Relaxed crystal structures

MgNiTe (F-43m), relaxed in r2SCAN+rVV10:
{"group": "F-43m", "cell": {"a": 6.035}, "sites": [["Mg", "4b", 0.5, 0.5, 0.5], ["Te", "4a", 0, 0, 0], ["Ni", "4c", 0.25, 0.25, 0.25]]}

Mg4NiTe4 (R3m), relaxed in r2SCAN+rVV10:
{"group": "R3m", "cell": {"a": 8.918, "c": 11.581}, "sites": [["Mg", "3a", 0, 0, 0], ["Mg", "9b", 0.8334, 0.1666, 0.6634], ["Te", "3a", 0, 0, 0.2396], ["Te", "9b", 0.1656, 0.8344, 0.5703], ["Ni", "3a", 0, 0, 0.5858]]}

Mg4NiTe4 (P-43m), relaxed in r2SCAN+rVV10:
{"group": "P-43m", "cell": {"a": 5.964}, "sites": [["Ni", "1a", 0, 0, 0], ["Te", "4e", 0.2536, 0.2536, 0.2536], ["Mg", "4e", 0.7445, 0.7445, 0.7445]]}

MgNiSc2Te4 (Fd-3m), relaxed in r2SCAN+rVV10:
{"group": "Fd-3m", "origin": 2, "cell": {"a": 12.241}, "sites": [["Mg", "8a", 0.125, 0.125, 0.125], ["Ni", "8b", 0.375, 0.375, 0.375], ["Sc", "16d", 0.5, 0.5, 0.5], ["Te", "32e", 0.2555, 0.2555, 0.2555]]}

Ca2Mg7NiTe9 (R3m), relaxed in r2SCAN+rVV10:
{"group": "R3m", "cell": {"a": 4.256, "c": 94.694}, "sites": [["Te", "3a", 0, 0, 0], ["Te", "3a", 0, 0, 0.7032], ["Te", "3a", 0, 0, 0.0721], ["Te", "3a", 0, 0, 0.7743], ["Te", "3a", 0, 0, 0.1491], ["Te", "3a", 0, 0, 0.851], ["Te", "3a", 0, 0, 0.2258], ["Te", "3a", 0, 0, 0.928], ["Te", "3a", 0, 0, 0.2972], ["Ni", "3a", 0, 0, 0.6753], ["Mg", "3a", 0, 0, 0.3521], ["Mg", "3a", 0, 0, 0.3875], ["Mg", "3a", 0, 0, 0.4233], ["Ca", "3a", 0, 0, 0.4617], ["Mg", "3a", 0, 0, 0.5], ["Ca", "3a", 0, 0, 0.5384], ["Mg", "3a", 0, 0, 0.5767], ["Mg", "3a", 0, 0, 0.6125], ["Mg", "3a", 0, 0, 0.6479]]}

Mg3NiSbTe2 (R3m), relaxed in r2SCAN+rVV10:
{"group": "R3m", "cell": {"a": 4.22, "c": 31.071}, "sites": [["Sb", "3a", 0, 0, 0], ["Te", "3a", 0, 0, 0.7787], ["Te", "3a", 0, 0, 0.2208], ["Ni", "3a", 0, 0, 0.6934], ["Mg", "3a", 0, 0, 0.3909], ["Mg", "3a", 0, 0, 0.5002], ["Mg", "3a", 0, 0, 0.6086]]}

Mg5Ni2ZnSb2Te4 (R3m), relaxed in r2SCAN+rVV10:
{"group": "R3m", "cell": {"a": 4.202, "c": 61.551}, "sites": [["Sb", "3a", 0, 0, 0], ["Sb", "3a", 0, 0, 0.3874], ["Ni", "3a", 0, 0, 0.3463], ["Ni", "3a", 0, 0, 0.7342], ["Zn", "3a", 0, 0, 0.6933], ["Te", "3a", 0, 0, 0.7768], ["Te", "3a", 0, 0, 0.4983], ["Te", "3a", 0, 0, 0.8872], ["Te", "3a", 0, 0, 0.6094], ["Mg", "3a", 0, 0, 0.0826], ["Mg", "3a", 0, 0, 0.1376], ["Mg", "3a", 0, 0, 0.1931], ["Mg", "3a", 0, 0, 0.2485], ["Mg", "3a", 0, 0, 0.3033]]}

Mg5Ni2ZnSb2Te4 (R3m), relaxed in r2SCAN:
{"group": "R3m", "cell": {"a": 4.221, "c": 61.917}, "sites": [["Sb", "3a", 0, 0, 0], ["Sb", "3a", 0, 0, 0.3885], ["Ni", "3a", 0, 0, 0.3459], ["Ni", "3a", 0, 0, 0.7372], ["Mg", "3a", 0, 0, 0.6941], ["Te", "3a", 0, 0, 0.778], ["Te", "3a", 0, 0, 0.4989], ["Te", "3a", 0, 0, 0.8876], ["Te", "3a", 0, 0, 0.6096], ["Zn", "3a", 0, 0, 0.0807], ["Mg", "3a", 0, 0, 0.1372], ["Mg", "3a", 0, 0, 0.1928], ["Mg", "3a", 0, 0, 0.2481], ["Mg", "3a", 0, 0, 0.3029]]}

Mg6Ni3CdZn2Sb3Te6 (P3m1), relaxed in r2SCAN+rVV10:
{"group": "P3m1", "cell": {"a": 4.193, "c": 30.949}, "sites": [["Sb", "1a", 0, 0, 0], ["Ni", "1b", "1/3", "2/3", 0.0254], ["Zn", "1c", "2/3", "1/3", 0.0528], ["Sb", "1b", "1/3", "2/3", 0.1076], ["Ni", "1c", "2/3", "1/3", 0.1347], ["Zn", "1a", 0, 0, 0.1625], ["Sb", "1c", "2/3", "1/3", 0.2153], ["Ni", "1a", 0, 0, 0.2449], ["Cd", "1b", "1/3", "2/3", 0.2764], ["Te", "1a", 0, 0, 0.3345], ["Mg", "1b", "1/3", "2/3", 0.3884], ["Te", "1c", "2/3", "1/3", 0.4436], ["Mg", "1b", "1/3", "2/3", 0.499], ["Te", "1a", 0, 0, 0.5542], ["Mg", "1b", "1/3", "2/3", 0.6095], ["Te", "1c", "2/3", "1/3", 0.6647], ["Mg", "1b", "1/3", "2/3", 0.72], ["Te", "1a", 0, 0, 0.7752], ["Mg", "1b", "1/3", "2/3", 0.8304], ["Te", "1c", "2/3", "1/3", 0.8858], ["Mg", "1b", "1/3", "2/3", 0.9395]]}

Mg6Ni3Zn2InSb3Te6 (P3m1), relaxed in r2SCAN:
{"group": "P3m1", "cell": {"a": 4.225, "c": 31.14}, "sites": [["Sb", "1a", 0, 0, 0], ["Ni", "1b", "1/3", "2/3", 0.0257], ["Zn", "1c", "2/3", "1/3", 0.0521], ["Sb", "1b", "1/3", "2/3", 0.1073], ["Ni", "1c", "2/3", "1/3", 0.1347], ["Zn", "1a", 0, 0, 0.159], ["Sb", "1c", "2/3", "1/3", 0.2148], ["Ni", "1a", 0, 0, 0.2479], ["In", "1b", "1/3", "2/3", 0.2734], ["Te", "1a", 0, 0, 0.3379], ["Mg", "1b", "1/3", "2/3", 0.3914], ["Te", "1c", "2/3", "1/3", 0.4461], ["Mg", "1b", "1/3", "2/3", 0.5018], ["Te", "1a", 0, 0, 0.5562], ["Mg", "1b", "1/3", "2/3", 0.6118], ["Te", "1c", "2/3", "1/3", 0.6662], ["Mg", "1b", "1/3", "2/3", 0.7219], ["Te", "1a", 0, 0, 0.7762], ["Mg", "1b", "1/3", "2/3", 0.8318], ["Te", "1c", "2/3", "1/3", 0.8864], ["Mg", "1b", "1/3", "2/3", 0.9404]]}

Mg8Ni3CdSb3Te6 (P3m1), relaxed in r2SCAN:
{"group": "P3m1", "cell": {"a": 4.249, "c": 31.169}, "sites": [["Sb", "1a", 0, 0, 0], ["Ni", "1b", "1/3", "2/3", 0.0241], ["Mg", "1c", "2/3", "1/3", 0.0545], ["Sb", "1b", "1/3", "2/3", 0.1097], ["Ni", "1c", "2/3", "1/3", 0.1384], ["Mg", "1a", 0, 0, 0.1663], ["Sb", "1c", "2/3", "1/3", 0.2205], ["Ni", "1a", 0, 0, 0.2519], ["Cd", "1b", "1/3", "2/3", 0.281], ["Te", "1a", 0, 0, 0.3393], ["Mg", "1b", "1/3", "2/3", 0.3925], ["Te", "1c", "2/3", "1/3", 0.4475], ["Mg", "1b", "1/3", "2/3", 0.5024], ["Te", "1a", 0, 0, 0.5572], ["Mg", "1b", "1/3", "2/3", 0.6119], ["Te", "1c", "2/3", "1/3", 0.6668], ["Mg", "1b", "1/3", "2/3", 0.7215], ["Te", "1a", 0, 0, 0.7764], ["Mg", "1b", "1/3", "2/3", 0.8311], ["Te", "1c", "2/3", "1/3", 0.8861], ["Mg", "1b", "1/3", "2/3", 0.9395]]}

Mg18Ni8CdInSb8Te12 (Pm), relaxed in r2SCAN:
{"group": "Pm", "cell": {"a": 7.368, "b": 4.251, "c": 34.812, "beta": 94.1}, "sites": [["Sb", "1a", 0, 0, 0], ["Sb", "1b", 0.4996, 0.5, 0], ["Ni", "1a", 0.6738, 0, 0.0214], ["Ni", "1b", 0.174, 0.5, 0.0214], ["Mg", "1a", 0.3497, 0, 0.0489], ["Mg", "1b", 0.85, 0.5, 0.0489], ["Sb", "1a", 0.6984, 0, 0.099], ["Sb", "1b", 0.1987, 0.5, 0.0991], ["Ni", "1a", 0.3736, 0, 0.1241], ["Ni", "1b", 0.8733, 0.5, 0.1239], ["Mg", "1a", 0.0484, 0, 0.1499], ["Mg", "1b", 0.5489, 0.5, 0.15], ["Sb", "1a", 0.3982, 0, 0.1992], ["Sb", "1b", 0.8971, 0.5, 0.1993], ["Ni", "1a", 0.0727, 0, 0.2253], ["Ni", "1b", 0.5738, 0.5, 0.2257], ["Mg", "1a", 0.7485, 0, 0.2507], ["Mg", "1b", 0.248, 0.5, 0.2493], ["Sb", "1a", 0.1024, 0, 0.2986], ["Sb", "1b", 0.5929, 0.5, 0.2996], ["Ni", "1a", 0.7783, 0, 0.3288], ["Ni", "1b", 0.2701, 0.5, 0.3281], ["Cd", "1a", 0.45, 0, 0.3537], ["In", "1b", 0.9477, 0.5, 0.3505], ["Te", "1a", 0.8005, 0, 0.4076], ["Te", "1b", 0.2989, 0.5, 0.4071], ["Mg", "1a", 0.4805, 0, 0.4548], ["Mg", "1b", 0.9845, 0.5, 0.4551], ["Te", "1a", 0.166, 0, 0.5045], ["Te", "1b", 0.6658, 0.5, 0.5039], ["Mg", "1a", 0.5162, 0, 0.5535], ["Mg", "1b", 0.0157, 0.5, 0.5536], ["Te", "1a", 0.8656, 0, 0.6025], ["Te", "1b", 0.3661, 0.5, 0.6026], ["Mg", "1a", 0.549, 0, 0.6518], ["Mg", "1b", 0.0494, 0.5, 0.6519], ["Te", "1a", 0.2324, 0, 0.7009], ["Te", "1b", 0.7325, 0.5, 0.7009], ["Mg", "1a", 0.5825, 0, 0.7501], ["Mg", "1b", 0.0823, 0.5, 0.7502], ["Te", "1a", 0.9324, 0, 0.7992], ["Te", "1b", 0.4324, 0.5, 0.7992], ["Mg", "1a", 0.6157, 0, 0.8484], ["Mg", "1b", 0.1158, 0.5, 0.8485], ["Te", "1a", 0.2993, 0, 0.8976], ["Te", "1b", 0.7992, 0.5, 0.8977], ["Mg", "1a", 0.6487, 0, 0.9458], ["Mg", "1b", 0.1485, 0.5, 0.9458]]}

Mg18Ni8ZnGaSb8Te12 (Pm), relaxed in r2SCAN:
{"group": "Pm", "cell": {"a": 7.317, "b": 4.222, "c": 34.745, "beta": 94.08}, "sites": [["Sb", "1a", 0, 0, 0], ["Sb", "1b", 0.4996, 0.5, 0], ["Ni", "1a", 0.6737, 0, 0.0216], ["Ni", "1b", 0.1739, 0.5, 0.0216], ["Mg", "1a", 0.3498, 0, 0.0497], ["Mg", "1b", 0.8501, 0.5, 0.0496], ["Sb", "1a", 0.6988, 0, 0.0998], ["Sb", "1b", 0.199, 0.5, 0.1], ["Ni", "1a", 0.3742, 0, 0.1251], ["Ni", "1b", 0.8737, 0.5, 0.125], ["Mg", "1a", 0.0491, 0, 0.1514], ["Mg", "1b", 0.5496, 0.5, 0.1516], ["Sb", "1a", 0.3995, 0, 0.2009], ["Sb", "1b", 0.8979, 0.5, 0.2009], ["Ni", "1a", 0.0737, 0, 0.2271], ["Ni", "1b", 0.5748, 0.5, 0.2279], ["Mg", "1a", 0.7497, 0, 0.2529], ["Mg", "1b", 0.2488, 0.5, 0.2513], ["Sb", "1a", 0.1047, 0, 0.3008], ["Sb", "1b", 0.5932, 0.5, 0.3024], ["Ni", "1a", 0.7837, 0, 0.332], ["Ni", "1b", 0.2677, 0.5, 0.3315], ["Zn", "1a", 0.4493, 0, 0.3496], ["Ga", "1b", 0.9463, 0.5, 0.3462], ["Te", "1a", 0.7979, 0, 0.4054], ["Te", "1b", 0.2997, 0.5, 0.4048], ["Mg", "1a", 0.4795, 0, 0.4516], ["Mg", "1b", 0.9828, 0.5, 0.4513], ["Te", "1a", 0.1649, 0, 0.502], ["Te", "1b", 0.6648, 0.5, 0.5017], ["Mg", "1a", 0.5148, 0, 0.5507], ["Mg", "1b", 0.0147, 0.5, 0.5508], ["Te", "1a", 0.8648, 0, 0.6006], ["Te", "1b", 0.365, 0.5, 0.6007], ["Mg", "1a", 0.5481, 0, 0.6496], ["Mg", "1b", 0.0483, 0.5, 0.6496], ["Te", "1a", 0.2317, 0, 0.6995], ["Te", "1b", 0.7318, 0.5, 0.6995], ["Mg", "1a", 0.5816, 0, 0.7484], ["Mg", "1b", 0.0816, 0.5, 0.7485], ["Te", "1a", 0.9318, 0, 0.7984], ["Te", "1b", 0.4319, 0.5, 0.7984], ["Mg", "1a", 0.6151, 0, 0.8473], ["Mg", "1b", 0.1152, 0.5, 0.8473], ["Te", "1a", 0.2989, 0, 0.8973], ["Te", "1b", 0.7989, 0.5, 0.8974], ["Mg", "1a", 0.6483, 0, 0.9453], ["Mg", "1b", 0.1481, 0.5, 0.9452]]}

Mg18Ni8ZnGaSb8Te12 (Pm), relaxed in r2SCAN+rVV10:
{"group": "Pm", "cell": {"a": 7.287, "b": 4.205, "c": 34.624, "beta": 94.1}, "sites": [["Sb", "1a", 0, 0, 0], ["Sb", "1b", 0.4996, 0.5, 0], ["Ni", "1a", 0.6738, 0, 0.0218], ["Ni", "1b", 0.1741, 0.5, 0.0218], ["Mg", "1a", 0.35, 0, 0.0499], ["Mg", "1b", 0.8502, 0.5, 0.0498], ["Sb", "1a", 0.699, 0, 0.0999], ["Sb", "1b", 0.1993, 0.5, 0.1001], ["Ni", "1a", 0.3746, 0, 0.1253], ["Ni", "1b", 0.8741, 0.5, 0.1252], ["Mg", "1a", 0.0495, 0, 0.1516], ["Mg", "1b", 0.55, 0.5, 0.1518], ["Sb", "1a", 0.4, 0, 0.2011], ["Sb", "1b", 0.8984, 0.5, 0.2011], ["Ni", "1a", 0.0742, 0, 0.2273], ["Ni", "1b", 0.5754, 0.5, 0.2282], ["Mg", "1a", 0.7503, 0, 0.2533], ["Mg", "1b", 0.2494, 0.5, 0.2516], ["Sb", "1a", 0.1054, 0, 0.3011], ["Sb", "1b", 0.5941, 0.5, 0.3027], ["Ni", "1a", 0.7845, 0, 0.3323], ["Ni", "1b", 0.2691, 0.5, 0.3318], ["Zn", "1a", 0.4501, 0, 0.35], ["Ga", "1b", 0.9474, 0.5, 0.3468], ["Te", "1a", 0.7972, 0, 0.4057], ["Te", "1b", 0.2989, 0.5, 0.4051], ["Mg", "1a", 0.4786, 0, 0.452], ["Mg", "1b", 0.982, 0.5, 0.4517], ["Te", "1a", 0.1641, 0, 0.5023], ["Te", "1b", 0.664, 0.5, 0.5019], ["Mg", "1a", 0.5141, 0, 0.5511], ["Mg", "1b", 0.0139, 0.5, 0.5511], ["Te", "1a", 0.8642, 0, 0.6009], ["Te", "1b", 0.3644, 0.5, 0.601], ["Mg", "1a", 0.5476, 0, 0.6499], ["Mg", "1b", 0.0477, 0.5, 0.6499], ["Te", "1a", 0.2313, 0, 0.6998], ["Te", "1b", 0.7314, 0.5, 0.6998], ["Mg", "1a", 0.5813, 0, 0.7487], ["Mg", "1b", 0.0812, 0.5, 0.7488], ["Te", "1a", 0.9316, 0, 0.7986], ["Te", "1b", 0.4316, 0.5, 0.7986], ["Mg", "1a", 0.6149, 0, 0.8476], ["Mg", "1b", 0.115, 0.5, 0.8476], ["Te", "1a", 0.2989, 0, 0.8975], ["Te", "1b", 0.7988, 0.5, 0.8976], ["Mg", "1a", 0.6483, 0, 0.9454], ["Mg", "1b", 0.1481, 0.5, 0.9454]]}
